Relaxed structures: amorphous SiO2/HfO2 with an oxide layer of 50% Bi and 50% Ta

Each slab has the added oxide between SiO2 below and HfO2 above. Learned potentials melted, quenched and relaxed it. DFT then relaxed only its middle, for up to 12 steps.

A slab (Bi4Hf24O112Si24Ta4), relaxed in r2SCAN:
168
Lattice="10.5 0 0 0 10.5 0 0 0 30" pbc="T T F"
O 6.88 1.986 5.403
O 9.453 3.037 5.393
O 0.9 5.006 5.497
O 8.8 5.603 5.617
O 7.811 8.13 5.638
O 8.746 0.333 5.776
O 3.539 5.602 5.794
O 6.226 5.941 5.896
Si 8.409 1.913 5.979
Si 9.922 4.499 6.013
O 1.839 7.519 6.007
O 4.389 0.881 6.056
O 4.967 3.49 6.102
Si 7.684 6.596 6.24
Si 5.539 1.998 6.326
Si 2.026 5.938 6.26
O 10.185 8.838 6.326
O 2.057 10.131 6.308
Si 4.941 5.082 6.413
Si 8.664 9.329 6.386
Si 1.22 8.806 6.75
Si 3.386 0.126 7.097
O 8.416 2.32 7.55
O 10.035 4.465 7.642
O 3.985 9.291 7.783
O 5.978 1.661 7.872
O 1.813 5.718 7.861
O 7.998 6.759 7.854
O 8.048 9.364 7.907
O 4.933 5.23 8.016
O 3.024 1.074 8.34
O 1.68 3.224 8.439
O 1.264 8.725 8.371
Si 0.859 4.606 8.556
O 5.887 7.891 8.565
Si 7.259 2.281 8.665
Si 7.469 8.053 8.706
Si 4.512 8.521 9.084
Si 2.752 2.346 9.25
O 6.686 3.685 9.303
Si 5.18 4.334 9.34
O 4.133 3.128 9.45
O 3.542 7.327 9.565
O 7.949 1.39 9.828
O 10.149 10.163 9.827
Si 0.765 8.975 9.867
O 0.416 4.967 10.055
O 7.812 8.195 10.287
O 4.863 9.455 10.364
O 0.271 7.56 10.491
Si 9.191 0.722 10.635
O 4.846 5.278 10.629
O 2.188 1.939 10.687
O 2.016 9.438 10.795
Si 3.752 6.452 10.914
Si 0.697 6.132 11.151
O 10.119 1.888 11.27
O 2.303 5.997 11.449
Si 7.877 8.855 11.789
O 8.496 10.339 11.787
Si 1.121 1.955 11.9
Si 4.895 8.971 11.916
O 4.439 7.406 12.035
Si 2.199 9.703 12.384
O 10.301 5.87 12.468
O 6.4 9.03 12.464
O 1.387 0.551 12.733
O 8.792 7.956 12.725
O 3.807 9.885 12.71
O 1.417 3.108 12.962
O 1.645 8.453 13.216
Si 9.316 6.645 13.514
O 8.073 5.941 14.241
Bi 2.223 2.29 14.794
Bi 5.645 5.533 14.757
O 10.177 7.071 14.862
O 3.976 3.476 15.222
Bi 1.643 7.926 15.208
O 4.307 7.118 15.269
O 0.953 9.876 15.74
O 1.047 3.512 15.888
O 9.203 1.418 16.064
O 6.644 6.596 16.258
Hf 8.616 6.746 16.424
O 8.946 8.849 16.457
O 5.975 2.035 16.585
Bi 4.855 0.035 16.671
O 9.32 4.99 16.814
Ta 9.982 10.355 16.818
O 4.831 5.15 16.934
Hf 9.951 3.109 16.986
Ta 4.594 3.207 17.066
O 3.339 1.703 17.221
Ta 4.784 7.229 17.191
O 3.394 8.699 17.244
O 6.037 8.79 17.196
O 0.464 1.393 17.814
O 8.502 7.229 18.489
O 0.173 9.563 18.549
O 8.492 2.941 18.585
O 3.34 6.692 18.611
O 8.184 0.068 18.681
O 3.241 3.691 18.67
O 5.559 0.284 18.761
O 5.789 3.141 18.8
O 0.597 3.693 18.802
O 0.766 6.869 18.84
O 5.858 7.019 18.856
Hf 2.024 1.897 19.005
Hf 7.169 8.656 19.034
Hf 2.011 8.587 19.052
O 2.689 10.495 19.148
Ta 7.182 1.705 19.234
Hf 1.929 5.239 19.265
Hf 9.703 6.91 20.241
Hf 9.833 10.361 20.316
Hf 9.678 3.505 20.36
Hf 4.635 3.581 20.421
O 8.729 5.194 20.407
Hf 4.646 6.827 20.433
Hf 4.357 10.477 20.421
O 3.453 8.561 20.482
O 8.645 8.709 20.54
O 0.678 1.624 20.645
O 3.475 1.862 20.551
O 8.556 1.654 20.654
O 3.34 5.22 20.705
O 5.961 8.801 20.731
O 6.017 1.696 20.831
O 0.699 5.191 20.849
O 0.751 8.762 20.804
O 5.861 5.184 20.883
O 10.057 3.448 22.466
O 4.807 3.453 22.474
O 4.807 6.953 22.473
O 10.055 6.952 22.466
O 4.809 10.455 22.473
O 10.058 10.453 22.47
O 2.087 3.454 22.661
O 7.336 3.455 22.667
O 2.087 6.953 22.666
O 7.337 6.956 22.673
O 2.088 10.452 22.664
O 7.338 10.457 22.668
Hf 0.973 1.702 22.947
Hf 0.975 5.201 22.948
Hf 0.975 8.703 22.949
Hf 6.222 1.706 22.957
Hf 6.225 5.205 22.958
Hf 6.225 8.707 22.956
Hf 3.558 3.453 24.056
Hf 8.812 3.453 24.054
Hf 3.561 6.952 24.058
Hf 8.815 6.953 24.057
Hf 3.56 10.453 24.056
Hf 8.812 10.455 24.056
O 4.858 1.703 24.433
O 10.11 1.704 24.426
O 4.859 5.204 24.432
O 10.11 5.201 24.423
O 4.858 8.702 24.429
O 10.11 8.698 24.425
O 2.415 1.705 24.473
O 7.667 1.706 24.481
O 2.416 5.202 24.478
O 7.669 5.204 24.484
O 2.416 8.704 24.479
O 7.668 8.709 24.483

A slab (Bi4Hf24O112Si24Ta4), relaxed in r2SCAN:
168
Lattice="10.5 0 0 0 10.5 0 0 0 30" pbc="T T F"
O 8.882 0.385 5.139
O 0.942 1.291 5.232
O 3.593 0.827 5.366
O 0.524 9.231 5.362
O 6.196 0.616 5.451
O 0.556 6.672 5.593
Si 10.387 0.167 5.719
O 7.774 2.646 5.932
O 2.601 3.229 5.874
Si 7.65 1.052 5.985
Si 2.325 1.642 5.975
O 9.667 4.363 6.09
O 2.803 8.039 6.098
Si 1.197 8.036 6.214
Si 4.857 0.524 6.35
O 5.389 7.23 6.281
O 7.023 5.058 6.355
Si 8.195 3.984 6.711
O 4.294 5.002 6.686
Si 0.125 5.529 6.66
Si 5.708 5.776 6.943
Si 4.173 8.086 6.959
Si 2.924 4.26 7.089
O 4.696 9.592 7.051
O 10.269 0.291 7.329
O 1.544 5.079 7.32
O 7.701 0.554 7.537
O 2.305 1.253 7.578
O 4.858 1.587 7.608
O 9.619 6.216 7.754
O 0.794 8.129 7.812
O 8.791 8.791 8.234
Si 8.999 10.402 8.239
O 8.339 3.732 8.308
Si 3.509 1.893 8.485
O 3.242 3.494 8.494
O 5.988 5.991 8.53
O 3.883 7.493 8.452
Si 9.894 7.629 8.49
Si 4.937 6.785 9.487
O 9.277 0.518 9.705
Si 8.171 3.614 9.904
O 3.606 1.425 10.018
O 10.069 7.309 10.057
O 7.332 2.271 10.347
O 9.677 3.245 10.328
O 4.229 5.682 10.436
O 5.638 7.903 10.408
O 7.117 10.129 10.554
O 7.69 4.925 10.7
Si 8.111 0.891 10.781
O 1.386 2.39 11.049
O 0.727 5.105 11.255
Si 2.911 2.036 11.353
Si 0.305 3.535 11.393
Si 0.193 6.652 11.389
Si 6.321 9.003 11.376
O 3.499 3.47 11.836
O 1.471 7.556 11.793
Si 4.106 4.981 11.886
O 5.23 9.896 12.152
O 8.647 1.018 12.304
O 7.302 8.184 12.366
O 3.115 0.919 12.501
O 5.523 4.583 12.563
O 9.631 6.765 12.604
Bi 7.463 5.517 12.716
O 3.313 6.021 12.826
O 10.32 3.268 12.918
Si 2.428 7.366 13.083
Si 3.983 10.174 13.116
O 3.179 8.792 13.207
Bi 5.752 2.581 13.729
O 7.722 3.511 13.727
Bi 8.904 8.657 13.69
Ta 9.252 2.026 14.01
O 5.631 6.899 14.229
O 4.566 0.218 14.524
O 10.36 0.558 14.514
O 1.656 7.106 14.468
O 7.581 1.23 14.876
Bi 0.074 4.952 15.136
O 4.615 3.48 15.211
O 8.938 7.141 15.178
O 7.021 9.004 15.215
O 9.906 2.942 15.524
Ta 5.644 7.657 15.793
O 3.922 8.578 15.92
O 2.263 0.808 15.964
O 2.021 5.07 16.073
Ta 0.574 0.023 16.359
Ta 7.331 0.124 16.405
Hf 2.443 7.156 16.377
O 1.119 8.804 16.41
Hf 4.019 0.134 16.489
O 9.106 10.108 16.506
O 4.366 6.185 16.744
Si 8.643 6.762 16.726
O 5.663 1.449 16.772
Hf 3.663 4.135 16.751
O 6.98 6.423 16.763
O 9.612 5.501 16.942
O 5.908 9.51 17.296
O 2.644 2.82 17.87
O 8.674 7.766 17.984
O 7.836 1.064 18.148
O 1.734 6.793 18.143
O 0.668 0.453 18.218
O 5.048 4.087 18.325
O 3.357 9.771 18.341
O 7.63 4.215 18.471
Hf 6.135 5.77 18.546
Hf 6.244 2.386 18.578
O 5.33 7.49 19.046
O 0.434 4.383 19.285
Hf 5.245 9.46 19.26
O 5.244 0.999 19.444
Hf 1.708 2.814 19.583
Hf 1.723 9.762 19.645
Hf 8.845 0.747 19.92
Hf 8.983 4.246 19.912
Hf 1.503 6.079 19.932
O 10.035 2.296 20.031
Hf 8.745 7.894 19.968
O 10.037 9.511 20.044
O 2.808 4.45 20.151
O 7.315 6.127 20.222
O 7.219 9.524 20.183
O 2.458 0.966 20.259
O 7.401 2.506 20.341
O 10.011 6.415 20.259
O 2.476 7.957 20.29
O 4.727 9.575 21.309
O 4.765 2.67 21.486
O 4.749 6.126 21.474
O 8.266 0.733 21.905
O 8.301 4.369 21.877
Hf 3.691 0.951 21.997
O 2.303 2.676 22.036
Hf 3.774 4.378 22.036
O 2.26 6.131 22.032
Hf 3.674 7.838 22.017
O 8.177 7.895 21.963
O 2.315 9.685 22.058
Hf 6.7 2.632 22.308
Hf 6.7 6.135 22.307
Hf 6.7 9.633 22.31
O 5.81 0.882 22.933
O 5.812 4.383 22.925
O 5.809 7.882 22.934
O 10.285 2.623 22.964
O 10.284 6.128 22.966
O 10.284 9.627 22.975
Hf 9.222 0.88 23.68
Hf 9.224 4.381 23.667
Hf 9.222 7.881 23.676
O 2.862 0.879 23.853
Hf 1.536 2.628 23.9
O 2.864 4.383 23.852
Hf 1.537 6.129 23.902
O 2.866 7.881 23.863
Hf 1.537 9.626 23.906
O 8.008 2.63 24.027
O 8.006 6.125 24.022
O 8.005 9.627 24.033
O 0.497 0.881 24.749
O 0.497 4.376 24.74
O 0.496 7.875 24.747

A slab (Bi4Hf24O112Si24Ta4), relaxed in r2SCAN:
168
Lattice="10.5 0 0 0 10.5 0 0 0 30" pbc="T T F"
O 8.595 2.858 5.338
O 0.786 3.398 5.514
O 10.207 0.818 5.602
O 5.875 2.416 5.659
O 2.65 5.409 5.676
O 3.262 2.797 5.813
Si 10.053 2.413 5.94
O 3.583 8.041 5.886
O 1.741 9.798 5.878
O 4.184 0.282 6.098
Si 7.246 3.088 6.239
Si 2.167 3.931 6.217
Si 4.482 1.883 6.343
O 9.866 8.601 6.296
Si 0.245 10.005 6.412
O 7.181 4.684 6.522
O 5.073 6.066 6.45
Si 3.532 6.531 6.49
O 7.477 7.368 6.488
Si 3.209 9.513 6.474
Si 6.567 6.095 7.025
Si 8.673 8.107 7.32
O 7.49 2.323 7.648
O 10.048 2.59 7.55
O 4.572 2.184 7.933
O 2.063 4.099 7.852
O 2.935 6.519 8.011
O 0.291 10.341 8.002
O 3.147 9.309 8.076
O 8.343 9.506 8.115
Si 8.811 2.454 8.57
O 6.499 6.269 8.646
O 8.938 7.068 8.589
Si 2.335 5.307 8.922
Si 9.527 10.202 9.012
Si 4.031 2.569 9.413
O 9.018 1.156 9.495
O 8.646 3.745 9.524
Si 3.234 10.104 9.546
O 3.042 1.254 9.639
Si 7.639 6.95 9.591
O 3.442 4.113 9.725
O 1.174 5.536 9.965
O 4.728 9.741 10.078
O 6.977 8.29 10.185
O 9.993 9.362 10.306
O 5.295 2.403 10.422
O 2.103 9.521 10.532
O 8.142 6.035 10.802
Si 8.358 4.439 10.951
Si 5.723 8.894 11.024
Bi 1.076 3.932 11.413
Si 0.732 9.35 11.389
O 6.926 4.056 11.655
Si 6.089 2.653 11.794
O 4.926 7.702 11.759
O 9.554 4.174 11.968
O 7.288 1.598 12.087
O 0.783 7.898 12.115
O 6.303 9.782 12.217
O 0.494 0.115 12.408
O 1.6 5.314 12.725
Si 7.239 0.277 13.048
O 5.086 2.697 13.051
Si 1.467 6.855 13.184
Si 4.584 7.495 13.341
O 8.653 10.097 13.321
O 2.994 7.282 13.445
Si 10.153 0.032 13.859
Bi 7.401 5.549 13.86
O 5.422 6.19 13.868
O 4.906 8.669 14.401
O 6.53 0.756 14.454
O 0.634 6.805 14.563
O 0.47 9.353 14.567
O 9.989 1.192 14.936
Ta 5.402 2.178 14.908
O 6.501 3.909 14.871
O 3.725 1.591 15.201
O 8.33 5.391 15.831
Ta 0.518 8.092 15.995
O 9.028 8.191 16.164
Bi 4.435 7.765 16.294
O 2.395 8.274 16.316
O 8.438 2.665 16.586
Bi 2.735 0.524 16.847
O 5.685 2.692 16.829
Ta 7.235 3.992 16.778
O 1.334 2.039 16.9
Hf 10.004 1.388 17.06
O 5.045 9.507 17.245
O 0.491 9.843 17.239
O 6.438 5.885 17.294
O 0.198 6.522 17.282
Hf 8.424 6.842 17.4
O 9.807 2.74 18.657
O 9.077 5.282 18.673
O 9.136 0.234 18.767
O 3.839 1.151 18.787
O 6.895 3.95 18.765
O 6.98 7.745 18.844
O 4.338 4.307 19.031
O 4.383 7.549 19.008
O 6.501 0.68 19.059
O 1.489 7.774 19.076
O 9.515 7.813 19.056
Hf 5.522 2.434 19.232
Ta 0.401 6.117 19.221
Hf 5.653 9.345 19.151
O 1.172 4.24 19.281
Hf 5.668 5.902 19.253
Hf 0.302 9.55 19.305
O 1.08 1.046 19.415
Si 0.545 2.647 19.747
Hf 8.405 4.136 20.319
Hf 8.115 0.627 20.442
Hf 3.019 7.804 20.509
Hf 2.89 0.846 20.564
Hf 3.002 4.361 20.556
O 7.172 5.856 20.623
Hf 8.223 7.71 20.595
O 7.215 2.49 20.651
O 1.91 6.069 20.674
O 1.906 9.561 20.674
O 7.096 9.398 20.759
O 4.401 9.573 20.794
O 1.902 2.649 20.866
O 9.789 6.029 20.923
O 4.451 2.471 20.958
O 9.879 2.681 20.994
O 4.432 6.008 21.004
O 9.63 9.516 21.006
O 3.325 0.778 22.626
O 8.575 0.783 22.62
O 3.321 4.281 22.623
O 8.57 4.283 22.621
O 3.324 7.781 22.626
O 8.573 7.775 22.623
O 0.601 0.776 22.822
O 5.853 0.778 22.812
O 0.599 4.278 22.826
O 5.848 4.278 22.814
O 0.601 7.771 22.824
O 5.85 7.778 22.814
Hf 4.735 2.527 23.104
Hf 9.986 2.527 23.107
Hf 4.734 6.027 23.103
Hf 9.984 6.024 23.113
Hf 4.734 9.528 23.108
Hf 9.988 9.525 23.107
Hf 2.072 0.775 24.211
Hf 7.322 0.778 24.203
Hf 2.073 4.275 24.212
Hf 7.319 4.277 24.205
Hf 2.072 7.774 24.213
Hf 7.319 7.776 24.205
O 0.923 2.526 24.638
O 3.365 2.526 24.577
O 6.172 2.527 24.631
O 8.613 2.53 24.576
O 0.925 6.025 24.644
O 3.368 6.027 24.58
O 6.172 6.028 24.629
O 8.614 6.026 24.585
O 0.923 9.524 24.636
O 3.365 9.53 24.583
O 6.173 9.528 24.631
O 8.614 9.53 24.573

A slab (Bi4Hf24O112Si24Ta4), relaxed in r2SCAN:
168
Lattice="10.5 0 0 0 10.5 0 0 0 30" pbc="T T F"
O 2.804 2.815 5.405
O 8.186 3.61 5.387
O 4.209 0.537 5.616
O 5.684 2.677 5.553
O 9.304 6.249 5.643
O 0.268 4.088 5.726
O 7.726 0.898 5.771
O 0.856 7.983 5.828
Si 4.201 2.12 5.978
O 6.186 9.282 6.049
Si 7.235 2.443 6.061
Si 9.264 4.665 6.06
O 3.549 8.567 6.136
O 8.827 8.846 6.069
Si 1.425 3.113 6.297
Si 9.853 7.605 6.379
Si 4.667 9.713 6.437
Si 7.643 9.903 6.462
O 0.707 1.694 6.691
Si 2.077 8.446 6.811
O 1.689 9.894 7.416
O 4.124 2.274 7.584
O 8.797 4.752 7.614
O 7.365 2.613 7.683
O 1.978 3.761 7.682
Si 0.971 0.713 7.974
O 2.145 7.383 8.044
O 10.065 7.369 8.006
O 4.688 10.034 8.025
O 7.71 10.076 8.073
Si 2.926 2.761 8.551
Si 7.881 3.848 8.601
O 10.11 0.345 8.736
O 1.993 1.491 8.981
Si 0.854 7.152 9.009
Si 8.484 0.258 9.32
O 6.768 4.846 9.258
Si 5.476 0 9.445
O 3.621 3.589 9.702
O 0.941 5.69 9.743
O 6.914 0.842 9.759
O 8.684 3.16 9.864
O 0.718 8.224 10.195
O 5.603 9.075 10.201
O 4.406 0.896 10.277
Si 6.503 5.423 10.766
O 8.967 10.253 10.766
O 6.738 6.984 11.016
Si 3.857 4.059 11.207
O 4.968 5.221 11.217
Si 1.026 5.211 11.312
Si 8.816 3.623 11.444
O 10.29 4.222 11.627
Si 6.055 8.346 11.556
O 2.41 4.494 11.74
O 7.579 4.646 11.707
Si 4.126 1.291 11.822
Si 0.651 8.043 11.812
O 4.559 2.858 12.046
O 2.554 1.242 12.15
O 0.966 6.522 12.228
Si 8.714 9.586 12.206
O 9.644 8.297 12.339
O 7.191 9.179 12.345
O 1.693 9.056 12.442
O 8.579 2.44 12.518
O 4.877 8.286 12.681
O 4.989 0.388 12.838
O 9.169 0.092 13.405
Bi 1.642 0.196 13.651
Si 4.764 9.54 13.747
Si 8.805 1.605 13.9
Bi 6.263 3.774 14.372
O 3.337 9.703 14.509
O 8.725 5.33 14.596
O 10.098 2.164 14.703
O 7.46 1.609 14.813
O 4.993 5.491 14.789
O 5.915 9.427 14.872
O 4.583 2.52 15.036
O 1.917 3.21 16.04
Bi 6.684 0.109 16.325
Ta 8.566 5.609 16.326
O 6.88 4.317 16.382
O 7.019 6.846 16.402
Ta 0.258 2.33 16.539
Ta 5.412 5.878 16.549
O 1.994 0.865 16.552
Ta 3.57 2.414 16.564
O 9.719 7.035 16.915
Bi 2.119 9.258 16.887
O 4.71 0.75 17.038
O 9.776 0.757 16.98
O 9.703 3.91 16.973
O 4.291 7.311 17.095
O 4.334 4.097 17.172
O 0.623 9.203 18.53
O 0.594 2.365 18.576
O 3.264 2.272 18.715
O 8.445 5.64 18.742
O 5.756 5.756 18.706
O 3.208 9.342 18.739
O 5.76 9.298 18.818
O 8.563 9.264 18.838
O 0.467 5.702 18.904
Hf 9.797 7.444 18.909
Hf 9.736 0.471 19.023
O 8.574 2.224 18.986
O 5.752 2.286 18.967
O 3.301 5.773 19.142
Hf 4.671 0.538 19.201
Hf 9.792 4.008 19.163
Hf 4.554 7.517 19.153
Hf 4.579 4.04 19.262
Hf 1.921 2.251 20.319
Hf 7.189 5.773 20.348
O 0.767 0.515 20.411
Hf 7.177 2.265 20.417
Hf 1.809 5.759 20.406
Hf 7.2 9.233 20.361
Hf 1.874 9.255 20.379
O 0.757 7.58 20.493
O 0.769 3.912 20.615
O 6.037 7.479 20.57
O 6.071 0.482 20.665
O 6.053 4.087 20.664
O 8.57 7.446 20.727
O 3.306 0.53 20.776
O 8.568 0.453 20.817
O 3.29 3.861 20.839
O 8.566 4.056 20.83
O 3.303 7.693 20.809
O 2.156 2.251 22.486
O 7.407 2.259 22.489
O 2.161 5.757 22.485
O 7.409 5.755 22.49
O 2.159 9.262 22.489
O 7.41 9.256 22.49
O 4.685 2.254 22.683
O 9.934 2.257 22.685
O 4.687 5.757 22.686
O 9.937 5.755 22.679
O 4.689 9.256 22.68
O 9.937 9.255 22.687
Hf 3.57 0.504 22.973
Hf 8.822 0.505 22.973
Hf 3.574 4.005 22.969
Hf 8.821 4.006 22.974
Hf 3.575 7.507 22.971
Hf 8.823 7.505 22.974
Hf 0.908 2.254 24.072
Hf 6.155 2.255 24.073
Hf 0.909 5.754 24.068
Hf 6.159 5.755 24.076
Hf 0.909 9.255 24.075
Hf 6.158 9.255 24.073
O 2.201 0.507 24.449
O 7.45 0.508 24.444
O 2.203 4.005 24.439
O 7.452 4.007 24.448
O 2.203 7.507 24.441
O 7.453 7.505 24.446
O 5.009 0.505 24.499
O 10.26 0.506 24.501
O 5.011 4.005 24.498
O 10.262 4.008 24.498
O 5.012 7.509 24.501
O 10.262 7.503 24.499

A slab (Bi4Hf24O112Si24Ta4), relaxed in r2SCAN:
168
Lattice="10.5 0 0 0 10.5 0 0 0 30" pbc="T T F"
O 7.322 1.73 5.409
O 6.641 9.567 5.489
O 9.236 10.458 5.518
O 0.609 8.67 5.634
O 7.77 4.581 5.727
O 7.495 7.1 5.675
O 1.306 0.767 5.878
O 10.034 6.24 5.94
Si 7.697 0.242 5.961
O 2.22 6.694 6.134
O 4.83 7.526 6.077
Si 6.352 8.117 6.221
Si 0.179 10.134 6.172
O 3.028 2.708 6.348
Si 7.357 3.101 6.316
Si 8.454 5.959 6.317
O 4.219 4.967 6.437
Si 0.727 7.261 6.435
Si 3.73 6.478 6.701
O 5.844 3.1 6.933
Si 1.938 1.7 7.05
Si 4.263 3.494 7.104
O 8.655 2.882 7.244
O 7.672 0.173 7.595
O 6.643 8.289 7.804
O 0.143 10.117 7.803
O 0.671 2.4 7.85
O 8.443 6.073 7.95
O 0.541 7.594 8.035
O 2.887 0.908 8.136
O 3.634 6.554 8.299
Si 9.725 2.888 8.432
Si 7.491 9.409 8.604
O 3.903 3.24 8.696
Si 0.024 8.908 8.883
O 10.012 4.357 9.066
O 8.902 8.842 9.14
Si 3.207 1.921 9.362
Si 8.887 5.463 9.38
O 9.403 1.87 9.703
O 6.578 10.033 9.842
O 7.569 4.651 9.894
Si 3.401 6.372 9.876
O 2.034 2.62 10.225
O 0.818 9.312 10.213
O 3.946 0.908 10.349
O 2.247 5.284 10.278
O 2.895 7.81 10.323
O 9.529 6.485 10.441
O 6.433 2.279 10.52
O 4.737 6.043 10.755
Si 6.538 0.712 10.973
Si 7.234 3.613 11.085
Si 2.316 3.926 11.158
Si 1.833 8.557 11.241
Si 9.259 1.719 11.34
O 8.049 0.616 11.634
O 8.592 3.127 11.818
O 3.813 3.876 11.792
Si 3.711 0.441 11.884
Si 9.811 7.038 11.971
O 6.33 4.398 12.143
Si 4.869 5.067 12.07
O 0.908 7.532 12.098
O 8.95 8.388 12.141
O 2.819 9.574 12.064
O 5.373 0.335 12.15
O 0.094 1.395 12.204
O 1.317 3.698 12.404
O 2.802 1.484 12.707
Si 1.316 2.165 13.027
O 9.355 5.929 13.02
Bi 7.175 8.81 13.074
O 4.657 5.803 13.481
O 8.26 10.04 14.334
O 1.216 2.167 14.609
O 7.339 7.315 14.599
O 9.998 4.265 15.043
Ta 8.919 5.741 14.974
O 10.048 7.499 14.991
O 7.188 4.824 15.073
Hf 5.629 6.362 15.137
O 4.64 8.03 15.302
Bi 2.579 7.945 15.534
Ta 9.489 9.19 15.465
O 0.605 10.123 15.678
Bi 1.155 3.61 16.181
O 2.759 6.172 16.635
Bi 6.362 3.501 16.669
O 8.988 5.99 16.843
O 5.297 5.358 16.874
O 2.783 1.899 16.996
O 2.8 9.499 16.988
O 8.686 9.147 17.063
Ta 1.512 0.51 17.178
O 0.09 2.011 17.187
O 8.023 3.62 17.902
Hf 3.579 5.942 18.451
O 0.177 0.005 18.604
O 5.357 3.54 18.721
O 2.752 4.029 18.687
O 4.979 7.527 18.737
O 5.053 0.491 18.84
Hf 9.199 2.246 18.826
O 10.393 4.104 18.816
Hf 9.11 5.801 18.821
O 10.299 7.486 18.829
O 2.488 7.625 18.757
O 2.545 0.467 18.934
O 8.056 0.567 18.866
O 7.785 7.407 18.956
Hf 3.675 2.225 19.06
Hf 8.926 9.125 19.107
Hf 3.717 9.21 19.128
O 7.557 5.252 20.126
Hf 6.467 0.552 20.255
Hf 1.254 4.115 20.303
Hf 1.147 7.475 20.324
Hf 6.276 7.451 20.268
Hf 1.118 0.42 20.422
O 7.484 2.459 20.369
Ta 6.253 3.937 20.383
O 2.338 5.795 20.354
O 2.235 2.281 20.509
O 7.416 9.257 20.505
O 10.185 2.057 20.622
O 2.293 9.223 20.649
O 5.083 5.614 20.707
O 4.943 2.257 20.806
O 10.274 5.75 20.773
O 4.967 9.145 20.758
O 10.2 9.262 20.795
O 0.865 0.452 22.433
O 6.114 0.452 22.423
O 0.864 3.95 22.43
O 6.112 3.955 22.423
O 0.866 7.456 22.429
O 6.114 7.452 22.421
O 3.587 0.456 22.616
O 8.839 0.453 22.623
O 3.583 3.953 22.615
O 8.838 3.954 22.623
O 3.587 7.454 22.623
O 8.836 7.456 22.617
Hf 4.703 2.205 22.902
Hf 9.955 2.204 22.915
Hf 4.7 5.703 22.904
Hf 9.951 5.706 22.908
Hf 4.703 9.205 22.902
Hf 9.955 9.204 22.913
Hf 2.121 0.453 24.014
Hf 7.367 0.452 24.009
Hf 2.117 3.952 24.012
Hf 7.364 3.953 24.009
Hf 2.117 7.453 24.013
Hf 7.364 7.453 24.008
O 0.822 2.205 24.39
O 3.266 2.204 24.432
O 6.071 2.206 24.376
O 8.511 2.203 24.436
O 0.819 5.707 24.381
O 3.261 5.699 24.433
O 6.066 5.704 24.38
O 8.509 5.706 24.432
O 0.825 9.202 24.388
O 3.267 9.207 24.432
O 6.071 9.204 24.377
O 8.513 9.201 24.436
